Relaxed structures from a DFT study of Fe on Al's site at the threading edge (a-type) dislocation in AlN (P63mc)

They can include metastable forms and reference structures, such as a clean host or a free molecule. Learned potentials proposed many of the starting structures, and made any amorphous part.

The defect in the dipole's cell (Al339FeN340, charge -2, net moment 3 μB), relaxed in r2SCAN:
680
Lattice="26.4386 0 -0.0002 1.6211 26.9622 -0.0001 0 0 9.9566" pbc="T T T"
Fe 21.064 19.53 0.01
Al 20.011 21.842 0.072
N 8.999 9.066 1.828
N 22.236 16.194 1.804
N 25.121 16.358 1.839
N 23.615 18.948 1.802
N 22.155 0.144 1.899
N 18.885 0.205 1.905
N 25.456 0.241 1.898
N 2.345 0.414 1.898
N 15.548 0.409 1.903
N 5.665 0.593 1.901
N 12.235 0.595 1.904
N 8.952 0.679 1.904
N 20.547 2.824 1.898
N 23.778 2.821 1.897
N 0.611 2.92 1.899
N 17.298 2.919 1.903
N 3.927 3.092 1.901
N 13.988 3.108 1.904
N 7.286 3.306 1.904
N 10.635 3.321 1.907
N 18.994 5.528 1.897
N 22.172 5.476 1.894
N 25.358 5.507 1.895
N 2.143 5.629 1.9
N 15.786 5.661 1.904
N 5.435 5.846 1.909
N 12.498 5.889 1.913
N 8.98 6.256 1.938
N 20.66 8.19 1.885
N 23.723 8.171 1.884
N 17.621 8.305 1.888
N 26.78 8.253 1.885
N 3.345 8.439 1.884
N 14.641 8.5 1.886
N 6.229 8.729 1.863
N 11.776 8.782 1.863
N 22.205 10.873 1.871
N 25.195 10.911 1.872
N 19.227 10.973 1.875
N 1.705 11.092 1.878
N 16.298 11.183 1.882
N 4.609 11.349 1.877
N 13.394 11.409 1.877
N 7.5 11.613 1.865
N 10.495 11.633 1.865
N 20.743 13.616 1.857
N 23.697 13.559 1.852
N 26.62 13.74 1.866
N 17.847 13.875 1.876
N 3.083 14 1.877
N 14.926 14.076 1.879
N 6.005 14.224 1.876
N 8.998 14.311 1.876
N 11.994 14.257 1.877
N 19.399 16.573 1.868
N 1.558 16.656 1.871
N 16.46 16.755 1.875
N 4.494 16.864 1.878
N 13.506 16.911 1.881
N 7.486 16.977 1.881
N 10.505 16.992 1.882
N 26.387 19.302 1.857
N 18.074 19.422 1.867
N 2.892 19.498 1.875
N 5.917 19.624 1.883
N 15.082 19.564 1.885
N 8.98 19.678 1.886
N 12.045 19.657 1.887
N 24.068 21.769 1.891
N 19.931 22.032 1.903
N 27.393 22.033 1.887
N 4.179 22.205 1.889
N 16.824 22.163 1.896
N 7.366 22.31 1.891
N 10.53 22.339 1.893
N 13.68 22.288 1.894
N 22.118 24.412 1.906
N 25.492 24.508 1.897
N 2.399 24.709 1.894
N 18.706 24.697 1.899
N 5.691 24.877 1.895
N 15.415 24.86 1.901
N 8.942 24.975 1.898
N 12.17 24.97 1.899
N 21.06 19.305 2.03
Al 23.708 15.33 2.445
Al 20.728 15.401 2.449
Al 22.225 17.923 2.411
Al 25.073 18.132 2.433
Al 22.645 20.452 2.432
Al 25.834 21.031 2.443
Al 18.401 21.194 2.446
Al 20.324 23.695 2.449
Al 22.156 1.949 2.476
Al 18.909 2.007 2.478
Al 25.428 2.036 2.477
Al 2.299 2.202 2.479
Al 15.607 2.194 2.481
Al 5.636 2.391 2.48
Al 12.282 2.395 2.482
Al 8.963 2.489 2.481
Al 20.571 4.62 2.48
Al 23.768 4.617 2.479
Al 0.553 4.711 2.481
Al 17.365 4.715 2.482
Al 3.826 4.877 2.485
Al 14.103 4.895 2.486
Al 7.179 5.091 2.507
Al 10.743 5.112 2.504
Al 19.104 7.326 2.483
Al 22.185 7.272 2.481
Al 25.275 7.303 2.482
Al 1.909 7.419 2.486
Al 16.058 7.456 2.487
Al 4.915 7.612 2.49
Al 13.077 7.654 2.491
Al 7.756 7.92 2.495
Al 10.268 7.958 2.502
Al 20.69 9.986 2.478
Al 23.708 9.964 2.477
Al 26.717 10.048 2.48
Al 17.703 10.108 2.482
Al 3.238 10.238 2.482
Al 14.769 10.306 2.482
Al 6.142 10.508 2.48
Al 11.871 10.556 2.482
Al 9.004 10.765 2.48
Al 22.205 12.659 2.466
Al 25.197 12.697 2.47
Al 19.233 12.77 2.473
Al 1.699 12.889 2.475
Al 16.329 12.995 2.477
Al 4.607 13.141 2.479
Al 13.412 13.201 2.481
Al 7.521 13.366 2.484
Al 10.487 13.385 2.484
Al 26.626 15.53 2.465
Al 17.878 15.698 2.465
Al 3.08 15.797 2.475
Al 14.948 15.876 2.477
Al 6.015 16 2.482
Al 11.993 16.034 2.483
Al 9.001 16.082 2.484
Al 19.518 18.42 2.45
Al 1.47 18.455 2.468
Al 16.556 18.556 2.467
Al 4.433 18.651 2.477
Al 13.55 18.699 2.48
Al 7.461 18.759 2.48
Al 10.512 18.774 2.481
Al 2.616 21.268 2.464
Al 15.234 21.348 2.472
Al 5.8 21.405 2.473
Al 12.099 21.443 2.478
Al 8.958 21.463 2.477
Al 23.83 23.566 2.454
Al 27.213 23.807 2.464
Al 17.03 23.935 2.466
Al 4.081 23.986 2.471
Al 7.336 24.097 2.475
Al 10.556 24.128 2.477
Al 13.773 24.073 2.476
Al 22.129 26.238 2.469
Al 25.44 26.308 2.47
Al 2.336 26.493 2.473
Al 18.793 26.459 2.472
Al 15.481 26.647 2.477
Al 5.657 26.666 2.475
Al 8.944 26.771 2.477
Al 12.201 26.766 2.478
N 7.723 7.837 4.35
N 9.006 10.734 4.338
N 20.705 15.348 4.327
N 23.731 15.285 4.32
N 26.649 15.503 4.35
N 22.243 17.84 4.279
N 25.095 18.102 4.304
N 18.906 2.037 4.391
N 22.16 1.976 4.388
N 25.433 2.065 4.387
N 2.303 2.234 4.388
N 15.604 2.226 4.392
N 5.642 2.421 4.394
N 12.276 2.424 4.397
N 8.962 2.514 4.396
N 20.573 4.634 4.385
N 23.77 4.633 4.383
N 0.553 4.73 4.385
N 17.367 4.731 4.388
N 3.824 4.9 4.39
N 14.105 4.916 4.394
N 7.199 5.127 4.398
N 10.728 5.143 4.401
N 19.109 7.32 4.376
N 22.186 7.271 4.374
N 25.274 7.302 4.374
N 1.899 7.412 4.373
N 16.071 7.442 4.376
N 4.887 7.589 4.369
N 13.109 7.625 4.371
N 10.296 7.859 4.352
N 23.712 9.95 4.365
N 20.686 9.969 4.366
N 26.727 10.031 4.367
N 17.694 10.084 4.37
N 3.247 10.217 4.37
N 14.762 10.28 4.372
N 6.148 10.479 4.362
N 11.867 10.523 4.362
N 22.205 12.633 4.351
N 19.213 12.735 4.358
N 25.216 12.669 4.353
N 1.72 12.863 4.364
N 16.309 12.962 4.368
N 4.626 13.116 4.367
N 13.395 13.174 4.369
N 7.532 13.345 4.359
N 10.48 13.363 4.36
N 17.85 15.652 4.358
N 3.1 15.773 4.365
N 14.927 15.85 4.369
N 6.027 15.984 4.367
N 11.98 16.017 4.369
N 9.001 16.069 4.368
N 19.476 18.335 4.352
N 1.48 18.433 4.359
N 16.538 18.533 4.366
N 4.439 18.64 4.37
N 13.54 18.688 4.375
N 7.462 18.754 4.374
N 10.507 18.768 4.375
N 22.68 20.543 4.36
N 25.843 21.042 4.371
N 18.366 21.179 4.366
N 2.618 21.277 4.378
N 15.228 21.35 4.381
N 5.8 21.414 4.38
N 12.095 21.448 4.382
N 8.956 21.47 4.382
N 23.836 23.61 4.384
N 20.348 23.776 4.379
N 27.217 23.838 4.381
N 4.085 24.012 4.383
N 17.023 23.966 4.389
N 7.338 24.117 4.385
N 10.555 24.145 4.386
N 13.768 24.092 4.388
N 22.13 26.278 4.393
N 25.446 26.344 4.387
N 2.342 26.528 4.386
N 18.791 26.502 4.39
N 5.663 26.697 4.388
N 15.474 26.679 4.393
N 8.946 26.796 4.39
N 12.198 26.79 4.391
Al 5.425 5.854 4.946
Al 12.518 5.894 4.946
Al 8.993 6.312 4.868
Al 22.233 16.167 4.933
Al 25.112 16.353 4.946
Al 23.569 18.916 4.906
Al 21.082 19.119 4.92
Al 24.045 21.766 4.933
Al 18.881 0.222 4.965
Al 22.152 0.161 4.962
Al 25.453 0.262 4.962
Al 2.343 0.44 4.965
Al 15.554 0.425 4.971
Al 5.667 0.614 4.965
Al 12.241 0.61 4.967
Al 8.956 0.694 4.965
Al 20.546 2.837 4.966
Al 23.777 2.837 4.964
Al 0.609 2.942 4.964
Al 17.298 2.935 4.966
Al 3.925 3.117 4.963
Al 13.993 3.126 4.966
Al 7.288 3.332 4.958
Al 10.639 3.34 4.96
Al 18.999 5.536 4.965
Al 22.172 5.485 4.965
Al 25.353 5.519 4.964
Al 2.133 5.641 4.961
Al 15.8 5.668 4.962
Al 20.66 8.191 4.967
Al 23.721 8.173 4.966
Al 17.626 8.299 4.969
Al 26.776 8.251 4.968
Al 3.339 8.428 4.969
Al 14.651 8.485 4.97
Al 6.232 8.697 4.962
Al 11.773 8.744 4.964
Al 9.002 9.008 4.95
Al 22.203 10.87 4.964
Al 25.198 10.905 4.965
Al 19.221 10.965 4.966
Al 1.712 11.08 4.967
Al 16.292 11.167 4.967
Al 4.62 11.33 4.968
Al 13.387 11.388 4.97
Al 7.514 11.587 4.968
Al 10.488 11.607 4.969
Al 20.732 13.608 4.957
Al 23.701 13.552 4.956
Al 26.627 13.731 4.96
Al 17.838 13.861 4.96
Al 3.094 13.982 4.965
Al 14.92 14.06 4.968
Al 6.019 14.207 4.97
Al 11.987 14.241 4.971
Al 9.001 14.298 4.97
Al 19.393 16.538 4.951
Al 1.557 16.639 4.96
Al 16.465 16.74 4.966
Al 4.497 16.85 4.969
Al 13.507 16.899 4.972
Al 7.489 16.969 4.972
Al 10.507 16.983 4.973
Al 26.344 19.273 4.958
Al 18.108 19.389 4.978
Al 2.871 19.486 4.968
Al 5.91 19.62 4.971
Al 15.103 19.551 4.973
Al 8.981 19.677 4.972
Al 12.054 19.652 4.973
Al 27.37 22.039 4.953
Al 19.857 22.098 5.026
Al 4.168 22.215 4.965
Al 16.849 22.162 4.972
Al 7.365 22.319 4.968
Al 10.537 22.344 4.97
Al 13.698 22.289 4.971
Al 22.113 24.432 4.963
Al 25.478 24.524 4.957
Al 2.389 24.73 4.962
Al 18.716 24.71 4.981
Al 5.689 24.896 4.966
Al 15.428 24.87 4.969
Al 8.945 24.989 4.967
Al 12.178 24.98 4.968
N 23.631 18.932 6.748
N 6.229 8.729 6.842
N 11.776 8.781 6.841
N 8.999 9.066 6.807
N 22.205 10.873 6.849
N 7.5 11.613 6.843
N 10.495 11.634 6.843
N 20.743 13.616 6.833
N 23.699 13.56 6.83
N 26.621 13.74 6.845
N 22.239 16.179 6.777
N 25.122 16.36 6.821
N 19.4 16.562 6.837
N 1.559 16.656 6.849
N 21.064 19.236 6.787
N 26.387 19.298 6.839
N 18.085 19.416 6.847
N 24.094 21.778 6.837
N 19.949 22.008 6.804
N 22.154 0.142 6.879
N 18.884 0.201 6.881
N 25.457 0.241 6.876
N 2.345 0.414 6.876
N 15.551 0.403 6.883
N 5.665 0.593 6.879
N 12.236 0.594 6.882
N 8.952 0.678 6.882
N 20.546 2.823 6.877
N 23.778 2.82 6.876
N 0.611 2.92 6.877
N 17.298 2.918 6.881
N 3.927 3.092 6.879
N 13.989 3.107 6.883
N 7.286 3.306 6.883
N 10.636 3.32 6.885
N 18.994 5.528 6.875
N 22.172 5.476 6.872
N 25.357 5.507 6.874
N 2.143 5.628 6.879
N 15.787 5.66 6.882
N 5.435 5.846 6.887
N 12.499 5.889 6.891
N 8.98 6.255 6.916
N 20.66 8.19 6.863
N 23.723 8.171 6.862
N 17.621 8.305 6.866
N 26.78 8.253 6.863
N 3.345 8.439 6.862
N 14.641 8.5 6.865
N 25.195 10.911 6.85
N 19.227 10.973 6.853
N 1.705 11.092 6.856
N 16.297 11.183 6.86
N 4.609 11.349 6.855
N 13.394 11.409 6.856
N 17.847 13.876 6.853
N 3.083 14 6.855
N 14.926 14.076 6.857
N 6.006 14.224 6.854
N 8.998 14.311 6.854
N 11.994 14.257 6.855
N 16.463 16.755 6.854
N 4.494 16.864 6.856
N 13.508 16.911 6.859
N 7.487 16.977 6.859
N 10.506 16.991 6.86
N 2.893 19.498 6.853
N 5.918 19.623 6.861
N 15.091 19.562 6.861
N 8.981 19.678 6.864
N 12.048 19.656 6.865
N 27.397 22.034 6.857
N 4.18 22.205 6.865
N 16.832 22.161 6.86
N 7.367 22.31 6.869
N 10.532 22.339 6.871
N 13.684 22.286 6.87
N 22.122 24.402 6.885
N 25.494 24.508 6.874
N 2.4 24.71 6.871
N 18.713 24.681 6.886
N 5.692 24.877 6.873
N 15.416 24.858 6.877
N 8.942 24.975 6.876
N 12.171 24.969 6.877
Al 22.205 12.66 7.445
Al 25.198 12.696 7.45
Al 23.708 15.33 7.437
Al 20.73 15.401 7.44
Al 26.626 15.529 7.445
Al 22.23 17.916 7.398
Al 25.071 18.131 7.441
Al 22.732 20.451 7.393
Al 25.849 21.035 7.425
Al 18.403 21.188 7.446
Al 2.619 21.269 7.441
Al 23.842 23.561 7.44
Al 27.216 23.806 7.442
Al 4.082 23.986 7.448
Al 25.441 26.308 7.449
Al 22.156 1.948 7.455
Al 18.909 2.004 7.457
Al 25.428 2.036 7.455
Al 2.299 2.202 7.457
Al 15.61 2.19 7.461
Al 5.636 2.391 7.458
Al 12.283 2.394 7.46
Al 8.963 2.489 7.459
Al 20.571 4.619 7.459
Al 23.767 4.617 7.458
Al 0.553 4.711 7.459
Al 17.365 4.714 7.461
Al 3.826 4.877 7.463
Al 14.104 4.894 7.465
Al 7.179 5.091 7.486
Al 10.744 5.112 7.482
Al 19.104 7.326 7.462
Al 22.185 7.272 7.459
Al 25.275 7.303 7.46
Al 1.909 7.419 7.465
Al 16.058 7.455 7.466
Al 4.915 7.612 7.468
Al 13.078 7.653 7.469
Al 7.756 7.92 7.473
Al 10.268 7.958 7.481
Al 20.69 9.986 7.456
Al 23.708 9.964 7.455
Al 26.717 10.048 7.459
Al 17.703 10.108 7.46
Al 3.238 10.238 7.46
Al 14.77 10.306 7.461
Al 6.142 10.508 7.458
Al 11.872 10.556 7.46
Al 9.004 10.765 7.458
Al 19.233 12.77 7.452
Al 1.699 12.889 7.455
Al 16.329 12.995 7.456
Al 4.607 13.141 7.458
Al 13.412 13.201 7.46
Al 7.522 13.366 7.462
Al 10.488 13.386 7.463
Al 17.882 15.697 7.455
Al 3.08 15.797 7.455
Al 14.95 15.877 7.459
Al 6.016 16 7.46
Al 11.994 16.034 7.462
Al 9.001 16.082 7.462
Al 19.535 18.414 7.472
Al 1.471 18.454 7.45
Al 16.565 18.555 7.465
Al 4.434 18.651 7.456
Al 13.555 18.7 7.46
Al 7.462 18.759 7.459
Al 10.514 18.774 7.46
Al 15.239 21.347 7.455
Al 5.801 21.405 7.451
Al 12.101 21.442 7.456
Al 8.959 21.463 7.455
Al 20.345 23.659 7.464
Al 17.025 23.93 7.453
Al 7.337 24.097 7.453
Al 10.557 24.127 7.455
Al 13.773 24.072 7.455
Al 22.128 26.231 7.452
Al 18.798 26.447 7.464
Al 2.336 26.494 7.451
Al 15.481 26.644 7.457
Al 5.657 26.667 7.453
Al 8.944 26.771 7.455
Al 12.202 26.765 7.456
N 22.204 17.849 9.213
N 4.887 7.589 9.347
N 13.109 7.623 9.349
N 7.723 7.837 9.328
N 10.296 7.859 9.33
N 23.712 9.948 9.343
N 20.686 9.967 9.344
N 26.727 10.031 9.345
N 17.694 10.082 9.348
N 3.247 10.217 9.348
N 6.148 10.48 9.34
N 11.867 10.523 9.34
N 9.006 10.735 9.316
N 22.204 12.629 9.329
N 19.213 12.731 9.337
N 25.214 12.67 9.333
N 1.718 12.865 9.342
N 16.309 12.96 9.347
N 4.625 13.117 9.345
N 13.396 13.174 9.347
N 7.532 13.345 9.338
N 10.48 13.363 9.338
N 20.703 15.339 9.314
N 23.722 15.285 9.307
N 26.644 15.506 9.328
N 17.853 15.647 9.344
N 3.096 15.774 9.344
N 14.929 15.851 9.349
N 6.026 15.984 9.346
N 11.981 16.017 9.348
N 9 16.069 9.346
N 25.07 18.113 9.307
N 19.444 18.31 9.319
N 1.474 18.435 9.339
N 4.437 18.64 9.349
N 22.866 20.567 9.255
N 18.303 21.202 9.338
N 18.904 2.029 9.369
N 22.158 1.973 9.367
N 25.434 2.066 9.365
N 2.304 2.235 9.366
N 15.607 2.216 9.372
N 5.642 2.422 9.372
N 12.276 2.423 9.375
N 8.962 2.514 9.374
N 20.573 4.631 9.363
N 23.769 4.632 9.362
N 0.553 4.73 9.363
N 17.367 4.728 9.366
N 3.824 4.9 9.368
N 14.107 4.913 9.372
N 7.199 5.128 9.376
N 10.729 5.143 9.38
N 19.109 7.319 9.354
N 22.186 7.269 9.353
N 25.274 7.301 9.352
N 1.899 7.412 9.352
N 16.071 7.441 9.354
N 14.762 10.279 9.351
N 16.525 18.538 9.353
N 13.535 18.69 9.354
N 7.461 18.754 9.352
N 10.505 18.768 9.354
N 25.889 21.062 9.351
N 2.63 21.279 9.356
N 5.802 21.414 9.358
N 12.089 21.449 9.36
N 15.21 21.356 9.36
N 8.955 21.47 9.36
N 23.858 23.614 9.368
N 20.365 23.689 9.376
N 27.227 23.844 9.36
N 4.088 24.013 9.362
N 17.011 23.968 9.369
N 7.339 24.118 9.363
N 10.553 24.146 9.365
N 13.764 24.095 9.366
N 22.127 26.265 9.373
N 25.449 26.348 9.365
N 2.344 26.532 9.364
N 18.799 26.471 9.374
N 5.664 26.698 9.367
N 15.473 26.679 9.371
N 8.946 26.796 9.368
N 12.197 26.791 9.37
Al 8.993 6.312 9.846
Al 18.879 0.209 9.943
Al 22.149 0.154 9.939
Al 25.454 0.264 9.94
Al 2.344 0.442 9.943
Al 15.561 0.409 9.947
Al 5.667 0.615 9.943
Al 12.241 0.61 9.945
Al 8.956 0.694 9.944
Al 20.544 2.833 9.944
Al 23.776 2.836 9.942
Al 0.609 2.943 9.942
Al 17.299 2.931 9.944
Al 3.926 3.117 9.942
Al 13.996 3.122 9.944
Al 7.288 3.332 9.936
Al 10.639 3.34 9.938
Al 18.999 5.534 9.943
Al 22.171 5.484 9.943
Al 25.353 5.519 9.942
Al 2.133 5.641 9.939
Al 15.8 5.667 9.94
Al 5.425 5.855 9.924
Al 12.519 5.893 9.924
Al 20.66 8.189 9.945
Al 23.721 8.172 9.944
Al 17.626 8.298 9.947
Al 26.775 8.252 9.946
Al 3.338 8.429 9.948
Al 14.651 8.484 9.948
Al 6.232 8.698 9.94
Al 11.774 8.744 9.942
Al 9.002 9.009 9.928
Al 22.203 10.869 9.942
Al 25.197 10.906 9.943
Al 19.221 10.963 9.944
Al 1.711 11.081 9.945
Al 16.293 11.167 9.945
Al 4.62 11.33 9.946
Al 13.388 11.389 9.948
Al 7.514 11.587 9.947
Al 10.488 11.607 9.947
Al 20.733 13.606 9.935
Al 23.697 13.555 9.934
Al 26.624 13.734 9.938
Al 17.841 13.862 9.938
Al 3.093 13.983 9.944
Al 14.922 14.061 9.946
Al 6.018 14.207 9.948
Al 11.988 14.241 9.949
Al 9.002 14.298 9.949
Al 22.218 16.208 9.895
Al 25.101 16.361 9.92
Al 1.552 16.642 9.938
Al 19.407 16.568 9.918
Al 16.473 16.747 9.94
Al 4.495 16.851 9.947
Al 13.509 16.901 9.949
Al 7.489 16.968 9.95
Al 23.483 18.913 9.89
Al 26.329 19.282 9.932
Al 18.136 19.405 9.93
Al 2.868 19.487 9.945
Al 5.909 19.62 9.949
Al 24.099 21.766 9.918
Al 27.391 22.046 9.937
Al 4.174 22.216 9.944
Al 7.365 22.319 9.947
Al 10.534 22.345 9.949
Al 13.69 22.292 9.95
Al 22.105 24.402 9.936
Al 25.485 24.529 9.935
Al 18.743 24.643 9.95
Al 2.394 24.734 9.941
Al 5.69 24.897 9.944
Al 15.428 24.87 9.948
Al 8.945 24.99 9.946
Al 12.177 24.982 9.947
Al 10.507 16.984 9.951
Al 15.1 19.558 9.95
Al 8.98 19.677 9.95
Al 12.051 19.653 9.951
Al 16.843 22.164 9.953
